Relaxed structures: I41/amd ZrSiO4(100) on P21/m PbTi3O7(001)

2 cells of ZrSiO4(100) on 3 of PbTi3O7(001), with [010] along [100]; the film is strained by −0.3% and −4.6% in the plane and +2.0% along its normal. The learned potential PET-MAD placed the film on the substrate, for up to three pairs of terminations. DFT then relaxed up to 6 Å on each side of the interface, with the rest of the substrate held and the rest of the film rigid, and the same atoms of each slab alone.

The interface (180 O, 12 Pb, 24 Si, 36 Ti and 24 Zr atoms), relaxed in r2SCAN+rVV10:
276
Lattice="0 6.5848 0 -11.4238 0 0 0 0 56" pbc="T T F"
O -10.469 0.889 7.513
O -6.661 0.889 7.513
O -2.853 0.889 7.513
O -10.469 3.872 7.992
O -6.661 3.872 7.992
O -2.853 3.872 7.992
Ti -10.468 5.826 8.24
Ti -6.66 5.826 8.24
Ti -2.852 5.826 8.24
O -8.566 5.766 8.533
O -4.758 5.766 8.533
O -0.95 5.766 8.533
Ti -10.468 2.302 8.791
Ti -6.66 2.302 8.791
Ti -2.852 2.302 8.791
O -8.566 1.983 9.372
O -4.758 1.983 9.372
O -0.95 1.983 9.372
O -10.469 6.561 9.999
O -6.661 6.561 9.999
O -2.853 6.561 9.999
Ti -8.565 6.417 10.409
Ti -4.757 6.417 10.409
Ti -0.949 6.417 10.409
O -10.47 2.863 10.79
O -6.662 2.863 10.79
O -2.854 2.863 10.79
O -8.564 4.82 11.122
O -4.756 4.82 11.122
O -0.948 4.82 11.122
Ti -8.57 2.895 11.256
Ti -4.762 2.895 11.256
Ti -0.954 2.895 11.256
O -8.569 0.94 11.919
O -4.761 0.94 11.919
O -0.953 0.94 11.919
O -8.568 3.151 13.079
O -4.76 3.151 13.079
O -0.952 3.151 13.079
Pb -10.472 4.875 13.33
Pb -6.664 4.875 13.33
Pb -2.856 4.875 13.33
Ti -8.568 1.275 13.861
Ti -4.76 1.275 13.861
Ti -0.952 1.275 13.861
O -10.472 1.482 14.148
O -6.664 1.482 14.148
O -2.856 1.482 14.148
O -8.568 6.071 14.35
O -4.76 6.071 14.35
O -0.952 6.071 14.35
O -10.472 4.048 15.518
O -6.664 4.048 15.518
O -2.856 4.048 15.518
O -8.568 2.053 15.719
O -4.76 2.053 15.719
O -0.952 2.053 15.719
Ti -10.472 2.26 16.006
Ti -6.664 2.26 16.006
Ti -2.856 2.26 16.006
Pb -8.568 5.244 16.538
Pb -4.76 5.244 16.538
Pb -0.952 5.244 16.538
O -10.472 0.384 16.788
O -6.664 0.384 16.788
O -2.856 0.384 16.788
O -10.472 2.64 17.962
O -6.664 2.64 17.962
O -2.856 2.64 17.962
Ti -10.472 0.667 18.586
Ti -6.664 0.667 18.586
Ti -2.856 0.667 18.586
O -10.472 5.335 18.874
O -6.664 5.335 18.874
O -2.856 5.335 18.874
O -8.568 0.746 18.99
O -4.76 0.746 18.99
O -0.952 0.746 18.99
Ti -10.472 3.701 19.555
Ti -6.664 3.701 19.555
Ti -2.856 3.701 19.555
O -8.568 3.442 20.016
O -4.76 3.442 20.016
O -0.952 3.442 20.016
O -10.472 1.618 20.464
O -6.664 1.618 20.464
O -2.856 1.618 20.464
Ti -8.568 1.359 20.926
Ti -4.76 1.359 20.926
Ti -0.952 1.359 20.926
O -10.472 4.314 21.491
O -6.664 4.314 21.491
O -2.856 4.314 21.491
O -8.568 6.31 21.606
O -4.76 6.31 21.606
O -0.952 6.31 21.606
Ti -8.568 4.393 21.894
Ti -4.76 4.393 21.894
Ti -0.952 4.393 21.894
O -8.585 2.413 22.518
O -4.759 2.432 22.491
O -0.939 2.441 22.495
O -8.657 4.655 23.682
O -4.665 4.669 23.687
O -0.959 4.658 23.707
Pb -2.876 6.459 23.835
Pb -10.45 6.402 23.92
Pb -6.655 6.258 24.076
Ti -8.548 2.812 24.48
Ti -4.807 2.809 24.463
Ti -0.926 2.832 24.513
O -6.681 3.076 24.676
O -0.902 0.996 24.766
O -4.821 0.987 24.877
O -2.848 2.878 24.854
O -10.464 2.989 24.918
O -8.56 0.997 24.999
O -2.756 5.612 26.093
O -4.823 3.556 26.244
O -8.511 3.686 26.249
O -10.673 5.673 26.321
O -6.584 5.654 26.427
O -0.949 3.365 26.464
Ti -2.886 3.889 26.598
Ti -10.443 3.928 26.74
Ti -6.684 3.586 26.821
Pb -1.085 0.431 26.978
Pb -4.868 0.425 27.127
O -6.673 1.831 27.095
Pb -8.355 0.303 27.176
O -3.377 3.779 28.287
O -9.79 3.765 28.405
O -6.87 3.858 28.9
O -6.105 0.326 29.268
O -0.319 0.407 29.329
O -1.128 3.775 29.287
O -8.32 1.639 30.188
Si -5.896 3.744 30.218
O -2.611 1.62 30.3
O -4.873 2.487 30.27
Zr -8.789 3.738 30.299
Zr -2.964 3.729 30.305
O -8.346 5.832 30.306
O -2.611 5.843 30.348
Si -7.246 0.435 30.377
Si -1.516 0.439 30.423
O -4.826 4.946 30.393
Si -0.164 3.737 30.534
Zr -10.137 0.441 30.633
Zr -4.438 0.433 30.596
O -10.54 2.504 30.638
O -10.541 4.961 30.692
O -6.938 3.713 31.464
O -6.361 0.475 31.726
O -1.219 3.706 31.748
O -0.637 0.459 31.77
O -3.442 3.708 32.549
O -9.755 0.458 32.621
O -4.067 0.451 32.605
O -9.091 3.714 32.575
Zr -5.922 0.439 33.844
O -11.199 2.505 33.803
O -5.507 2.512 33.777
Si -10.158 3.728 33.789
Zr -7.32 3.728 33.77
Si -4.451 3.728 33.784
Zr -1.619 3.726 33.801
O -5.503 4.95 33.758
O -11.195 4.956 33.786
O -7.734 5.798 33.847
O -2.034 5.795 33.85
Si -8.757 0.439 33.872
Si -3.052 0.436 33.858
Zr -0.208 0.438 33.852
O -7.731 1.661 33.872
O -2.03 1.658 33.871
O -9.804 0.433 35.065
O -4.092 0.433 35.065
O -9.186 3.731 35.066
O -3.474 3.731 35.066
O -6.329 0.436 35.94
O -0.617 0.436 35.94
O -6.95 3.729 35.942
O -1.238 3.729 35.942
Zr -10.205 0.436 37.187
Si -7.338 0.436 37.187
Zr -4.493 0.436 37.187
Si -1.626 0.436 37.187
O -8.373 1.66 37.186
O -2.661 1.66 37.186
O -10.617 2.504 37.185
O -4.905 2.504 37.185
Zr -8.786 3.729 37.187
Si -5.94 3.728 37.187
Zr -3.074 3.729 37.187
Si -0.228 3.728 37.187
O -10.619 4.954 37.187
O -4.907 4.954 37.187
O -8.373 5.797 37.189
O -2.661 5.797 37.189
O -6.33 0.439 38.434
O -0.619 0.439 38.434
O -6.948 3.726 38.433
O -1.236 3.726 38.433
O -9.806 0.436 39.31
O -4.094 0.436 39.31
O -9.185 3.728 39.308
O -3.473 3.728 39.308
Si -8.796 0.436 40.555
Zr -5.929 0.436 40.555
Si -3.084 0.436 40.555
Zr -0.218 0.436 40.555
O -7.763 1.662 40.555
O -2.051 1.662 40.555
O -11.229 2.504 40.557
O -5.517 2.504 40.557
Si -10.194 3.729 40.555
Zr -7.349 3.728 40.555
Si -4.482 3.729 40.555
Zr -1.637 3.728 40.555
O -11.229 4.952 40.554
O -5.517 4.952 40.554
O -7.761 5.797 40.553
O -2.049 5.797 40.553
O -9.804 0.433 41.801
O -4.092 0.433 41.801
O -9.186 3.731 41.801
O -3.474 3.731 41.801
O -6.329 0.436 42.676
O -0.617 0.436 42.676
O -6.95 3.729 42.678
O -1.238 3.729 42.678
Zr -10.188 0.436 43.926
Si -7.337 0.435 43.915
Zr -4.476 0.436 43.926
Si -1.625 0.435 43.915
O -8.367 1.661 43.916
O -2.656 1.661 43.916
O -10.623 2.502 43.916
O -4.911 2.502 43.916
Zr -8.802 3.728 43.927
Si -5.942 3.728 43.916
Zr -3.09 3.728 43.927
Si -0.23 3.728 43.916
O -10.623 4.954 43.919
O -4.911 4.954 43.919
O -8.368 5.795 43.918
O -2.656 5.795 43.918
O -6.313 0.437 45.154
O -0.601 0.437 45.154
O -6.966 3.726 45.155
O -1.254 3.726 45.155
O -9.751 0.436 46.035
O -4.039 0.436 46.035
O -9.239 3.725 46.035
O -3.527 3.725 46.035
Zr -5.896 0.434 47.218
Zr -0.185 0.434 47.218
Zr -7.382 3.726 47.22
Zr -1.67 3.726 47.22
Si -8.843 0.434 47.404
Si -3.131 0.434 47.404
O -7.738 1.626 47.414
O -2.026 1.626 47.414
O -11.254 2.535 47.416
O -5.542 2.535 47.416
Si -10.148 3.725 47.404
Si -4.436 3.725 47.404
O -11.251 4.918 47.411
O -5.539 4.918 47.411
O -7.738 5.827 47.413
O -2.026 5.827 47.413
O -10.007 0.434 48.496
O -4.295 0.434 48.496
O -8.984 3.727 48.497
O -3.272 3.727 48.497

The strained slab of I41/amd ZrSiO4(100) alone (96 O, 24 Si and 24 Zr atoms), relaxed in r2SCAN+rVV10:
144
Lattice="0 6.5848 0 -11.4238 0 0 0 0 33.6" pbc="T T F"
O -6.123 0.434 7.18
O -0.411 0.434 7.18
O -7.153 3.727 7.18
O -1.441 3.727 7.18
Si -7.293 0.434 8.268
Si -1.581 0.434 8.268
O -8.398 1.624 8.26
O -2.687 1.624 8.26
O -10.59 2.538 8.26
O -4.878 2.538 8.26
Si -5.984 3.727 8.268
Si -0.272 3.727 8.268
O -10.59 4.916 8.261
O -4.878 4.916 8.261
O -8.399 5.83 8.261
O -2.687 5.83 8.261
Zr -10.234 0.435 8.45
Zr -4.522 0.435 8.45
Zr -8.755 3.727 8.451
Zr -3.043 3.727 8.451
O -6.386 0.436 9.635
O -0.674 0.436 9.635
O -6.891 3.726 9.635
O -1.179 3.726 9.635
O -9.823 0.436 10.518
O -4.112 0.436 10.518
O -9.165 3.727 10.518
O -3.453 3.727 10.518
Zr -5.946 0.435 11.745
Zr -0.234 0.435 11.745
Zr -7.331 3.728 11.745
Zr -1.619 3.728 11.745
Si -8.796 0.435 11.755
Si -3.084 0.435 11.755
O -7.766 1.661 11.753
O -2.054 1.661 11.753
O -11.222 2.503 11.753
O -5.511 2.503 11.753
Si -10.192 3.728 11.756
Si -4.48 3.728 11.756
O -11.223 4.953 11.751
O -5.511 4.953 11.751
O -7.765 5.795 11.75
O -2.053 5.795 11.75
O -9.803 0.433 12.994
O -4.091 0.433 12.994
O -9.185 3.731 12.994
O -3.473 3.731 12.994
O -6.328 0.436 13.869
O -0.616 0.436 13.869
O -6.949 3.729 13.871
O -1.237 3.729 13.871
Zr -10.204 0.436 15.116
Si -7.337 0.436 15.116
Zr -4.492 0.436 15.116
Si -1.625 0.436 15.116
O -8.372 1.659 15.114
O -2.66 1.659 15.114
O -10.616 2.504 15.113
O -4.904 2.504 15.113
Zr -8.784 3.729 15.116
Si -5.939 3.728 15.116
Zr -3.072 3.729 15.116
Si -0.227 3.728 15.116
O -10.618 4.954 15.116
O -4.906 4.954 15.116
O -8.371 5.797 15.118
O -2.66 5.797 15.118
O -6.329 0.439 16.362
O -0.617 0.439 16.362
O -6.947 3.725 16.362
O -1.235 3.725 16.362
O -9.805 0.436 17.239
O -4.093 0.436 17.239
O -9.184 3.728 17.237
O -3.472 3.728 17.237
Si -8.794 0.436 18.484
Zr -5.928 0.436 18.483
Si -3.083 0.436 18.484
Zr -0.216 0.436 18.483
O -7.762 1.662 18.484
O -2.05 1.662 18.484
O -11.227 2.504 18.486
O -5.516 2.504 18.486
Si -10.193 3.729 18.483
Zr -7.348 3.728 18.484
Si -4.481 3.729 18.483
Zr -1.636 3.728 18.484
O -11.228 4.952 18.482
O -5.516 4.952 18.482
O -7.76 5.796 18.481
O -2.048 5.796 18.481
O -9.803 0.433 19.73
O -4.091 0.433 19.73
O -9.185 3.731 19.73
O -3.473 3.731 19.73
O -6.328 0.436 20.605
O -0.616 0.436 20.605
O -6.949 3.729 20.607
O -1.237 3.729 20.607
Si -7.336 0.435 21.843
Si -1.624 0.435 21.843
O -8.366 1.661 21.845
O -2.655 1.661 21.845
O -10.622 2.502 21.845
O -4.91 2.502 21.845
Si -5.941 3.728 21.844
Si -0.229 3.728 21.844
O -10.622 4.954 21.847
O -4.91 4.954 21.847
O -8.367 5.795 21.847
O -2.655 5.795 21.847
Zr -10.187 0.435 21.855
Zr -4.475 0.435 21.855
Zr -8.801 3.728 21.856
Zr -3.089 3.728 21.856
O -6.312 0.437 23.083
O -0.6 0.437 23.083
O -6.965 3.726 23.084
O -1.253 3.726 23.084
O -9.75 0.435 23.963
O -4.038 0.435 23.963
O -9.238 3.725 23.964
O -3.526 3.725 23.964
Zr -5.895 0.434 25.147
Zr -0.183 0.434 25.147
Zr -7.381 3.726 25.148
Zr -1.669 3.726 25.148
Si -8.841 0.433 25.333
Si -3.13 0.433 25.333
O -7.737 1.626 25.343
O -2.025 1.626 25.343
O -11.252 2.535 25.345
O -5.54 2.535 25.345
Si -10.146 3.725 25.333
Si -4.434 3.725 25.333
O -11.25 4.918 25.34
O -5.538 4.918 25.34
O -7.737 5.826 25.342
O -2.025 5.826 25.342
O -10.005 0.434 26.425
O -4.294 0.434 26.425
O -8.983 3.727 26.426
O -3.271 3.727 26.426

The interface (180 O, 12 Pb, 24 Si, 36 Ti and 24 Zr atoms), relaxed in r2SCAN+rVV10:
276
Lattice="0 6.5848 0 -11.4238 0 0 0 0 56" pbc="T T F"
O -8.57 1.172 7.482
O -4.762 1.172 7.482
O -0.954 1.172 7.482
Pb -10.476 2.668 7.735
Pb -6.668 2.668 7.735
Pb -2.86 2.668 7.735
O -8.57 4.562 8.642
O -4.762 4.562 8.642
O -0.954 4.562 8.642
Ti -8.573 6.394 8.688
Ti -4.765 6.394 8.688
Ti -0.957 6.394 8.688
O -10.476 6.572 8.979
O -6.668 6.572 8.979
O -2.86 6.572 8.979
O -10.475 2.515 10.046
O -6.667 2.515 10.046
O -2.86 2.515 10.046
O -8.571 0.556 10.505
O -4.763 0.556 10.505
O -0.955 0.556 10.505
Ti -10.475 0.778 10.772
Ti -6.667 0.778 10.772
Ti -2.859 0.778 10.772
Pb -8.57 3.824 10.893
Pb -4.763 3.824 10.893
Pb -0.954 3.824 10.893
O -10.475 5.472 11.495
O -6.667 5.472 11.495
O -2.86 5.472 11.495
O -10.475 1.133 12.666
O -6.667 1.133 12.666
O -2.859 1.133 12.666
Ti -10.472 5.727 13.287
Ti -6.664 5.727 13.287
Ti -2.856 5.727 13.287
O -10.472 3.81 13.576
O -6.664 3.81 13.576
O -2.856 3.81 13.576
O -8.568 5.806 13.691
O -4.76 5.806 13.691
O -0.952 5.806 13.691
Ti -10.472 2.176 14.256
Ti -6.664 2.176 14.256
Ti -2.856 2.176 14.256
O -8.568 1.917 14.717
O -4.76 1.917 14.717
O -0.952 1.917 14.717
O -10.472 0.093 15.166
O -6.664 0.093 15.166
O -2.856 0.093 15.166
Ti -8.568 6.419 15.627
Ti -4.76 6.419 15.627
Ti -0.952 6.419 15.627
O -10.472 2.789 16.192
O -6.664 2.789 16.192
O -2.856 2.789 16.192
O -8.568 4.785 16.307
O -4.76 4.785 16.307
O -0.952 4.785 16.307
Ti -8.568 2.868 16.596
Ti -4.76 2.868 16.596
Ti -0.952 2.868 16.596
O -8.568 0.895 17.22
O -4.76 0.895 17.22
O -0.952 0.895 17.22
O -8.568 3.151 18.393
O -4.76 3.151 18.393
O -0.952 3.151 18.393
Pb -10.472 4.875 18.644
Pb -6.664 4.875 18.644
Pb -2.856 4.875 18.644
Ti -8.568 1.275 19.175
Ti -4.76 1.275 19.175
Ti -0.952 1.275 19.175
O -10.472 1.482 19.462
O -6.664 1.482 19.462
O -2.856 1.482 19.462
O -8.568 6.071 19.664
O -4.76 6.071 19.664
O -0.952 6.071 19.664
O -10.472 4.048 20.832
O -6.664 4.048 20.832
O -2.856 4.048 20.832
O -8.568 2.053 21.033
O -4.76 2.053 21.033
O -0.952 2.053 21.033
Ti -10.472 2.26 21.321
Ti -6.664 2.26 21.321
Ti -2.856 2.26 21.321
Pb -8.568 5.244 21.852
Pb -4.76 5.244 21.852
Pb -0.952 5.244 21.852
O -10.472 0.384 22.102
O -6.664 0.384 22.102
O -2.856 0.384 22.102
O -10.469 2.6 23.275
O -6.678 2.635 23.282
O -2.832 2.602 23.26
Ti -10.465 0.654 23.921
Ti -6.67 0.659 23.916
Ti -2.853 0.654 23.916
O -10.457 5.306 24.095
O -2.838 5.311 24.065
O -6.682 5.33 24.16
O -4.742 0.705 24.32
O -8.585 0.694 24.353
O -0.943 0.667 24.429
Ti -10.421 3.704 24.791
Ti -2.887 3.711 24.77
Ti -6.667 3.713 24.855
O -0.936 3.539 25.194
O -4.757 3.592 25.23
O -8.566 3.541 25.287
O -6.661 1.56 25.749
O -10.481 1.547 25.83
O -2.842 1.575 25.79
Ti -4.77 1.224 26.302
Ti -8.558 1.181 26.355
Ti -0.951 1.249 26.37
O -2.834 4.358 26.635
O -10.474 4.321 26.692
O -6.672 4.285 26.806
Ti -0.934 4.301 26.904
O -4.812 6.217 27.024
Ti -8.583 4.218 27.125
Ti -4.682 4.274 27.08
O -8.508 6.192 27.128
O -0.985 6.283 27.224
O -4.816 2.547 27.59
O -8.429 2.457 27.677
O -1.007 2.681 27.733
O -10.346 1.048 29.291
O -9.31 4.344 29.251
O -3.737 4.406 29.252
O -4.652 0.885 29.422
O -0.202 5.474 30.229
O -8.071 6.435 30.334
Si -9.188 1.031 30.387
O -2.403 2.216 30.38
O -5.895 3.121 30.4
Si -10.492 4.323 30.358
Si -4.808 4.32 30.443
Si -3.473 0.996 30.474
Zr -0.538 1.023 30.495
O -8.125 2.248 30.534
O -0.145 3.118 30.496
O -2.373 6.392 30.487
Zr -6.263 1.03 30.595
Zr -7.705 4.323 30.623
Zr -2.004 4.289 30.553
O -5.912 5.494 30.554
O -10.129 0.944 31.735
O -3.839 4.271 31.745
O -9.583 4.404 31.717
O -4.381 1.066 31.829
O -0.953 1.031 32.62
O -1.598 4.337 32.62
O -6.662 1.011 32.654
O -7.334 4.31 32.663
Zr -10.55 1.024 33.846
Si -7.694 1.026 33.882
Zr -4.827 1.028 33.884
Si -1.97 1.029 33.867
O -8.729 2.251 33.855
O -2.997 2.259 33.892
O -10.973 3.099 33.852
O -5.258 3.097 33.874
Zr -9.161 4.322 33.873
Si -6.288 4.318 33.888
Zr -3.434 4.319 33.872
Si -0.585 4.321 33.871
O -10.976 5.543 33.883
O -5.255 5.539 33.863
O -8.724 6.385 33.884
O -3.002 6.386 33.883
O -6.682 1.032 35.117
O -0.97 1.032 35.117
O -7.3 4.318 35.117
O -1.588 4.318 35.117
O -10.158 1.029 35.993
O -4.446 1.029 35.993
O -9.537 4.321 35.992
O -3.825 4.321 35.992
Si -9.147 1.028 37.238
Zr -6.281 1.029 37.238
Si -3.435 1.028 37.238
Zr -0.569 1.029 37.238
O -8.115 2.254 37.239
O -2.403 2.254 37.239
O -5.868 3.097 37.24
O -0.157 3.097 37.24
Si -10.546 4.321 37.238
Zr -7.7 4.321 37.238
Si -4.834 4.321 37.238
Zr -1.988 4.321 37.238
O -5.869 5.544 37.237
O -0.157 5.544 37.237
O -8.113 6.389 37.236
O -2.401 6.389 37.236
O -10.156 1.026 38.485
O -4.444 1.026 38.485
O -9.538 4.324 38.485
O -3.826 4.324 38.485
O -6.681 1.028 39.36
O -0.969 1.028 39.36
O -7.302 4.321 39.361
O -1.59 4.321 39.361
Zr -10.556 1.028 40.606
Si -7.69 1.029 40.606
Zr -4.844 1.028 40.606
Si -1.978 1.029 40.606
O -8.725 2.252 40.605
O -3.013 2.252 40.605
O -10.969 3.097 40.604
O -5.257 3.097 40.604
Zr -9.137 4.321 40.606
Si -6.291 4.321 40.606
Zr -3.425 4.321 40.606
Si -0.58 4.321 40.606
O -10.971 5.547 40.606
O -5.259 5.547 40.606
O -8.724 6.389 40.608
O -3.012 6.389 40.608
O -6.682 1.032 41.853
O -0.97 1.032 41.853
O -7.3 4.318 41.852
O -1.588 4.318 41.852
O -10.158 1.029 42.729
O -4.446 1.029 42.729
O -9.537 4.321 42.728
O -3.825 4.321 42.728
Si -9.149 1.028 43.967
Zr -6.297 1.028 43.978
Si -3.438 1.028 43.967
Zr -0.586 1.028 43.978
O -8.119 2.254 43.97
O -2.407 2.254 43.97
O -5.864 3.095 43.97
O -0.152 3.095 43.97
Si -10.544 4.32 43.966
Zr -7.684 4.32 43.977
Si -4.833 4.32 43.966
Zr -1.972 4.32 43.977
O -5.863 5.546 43.967
O -0.151 5.546 43.967
O -8.119 6.387 43.967
O -2.407 6.387 43.967
O -10.174 1.026 45.206
O -4.462 1.026 45.206
O -9.521 4.322 45.206
O -3.809 4.322 45.206
O -6.734 1.025 46.087
O -1.023 1.025 46.087
O -7.247 4.32 46.086
O -1.535 4.32 46.086
Zr -10.59 1.026 47.271
Zr -4.878 1.026 47.271
Zr -9.104 4.319 47.27
Zr -3.392 4.319 47.27
Si -7.643 1.025 47.456
Si -1.931 1.025 47.456
O -8.746 2.218 47.462
O -3.035 2.218 47.462
O -10.945 3.127 47.464
O -5.234 3.127 47.464
Si -6.338 4.318 47.456
Si -0.626 4.318 47.456
O -10.946 5.511 47.465
O -5.234 5.511 47.465
O -8.749 6.42 47.468
O -3.037 6.42 47.468
O -6.48 1.027 48.548
O -0.768 1.027 48.548
O -7.502 4.319 48.547
O -1.79 4.319 48.547
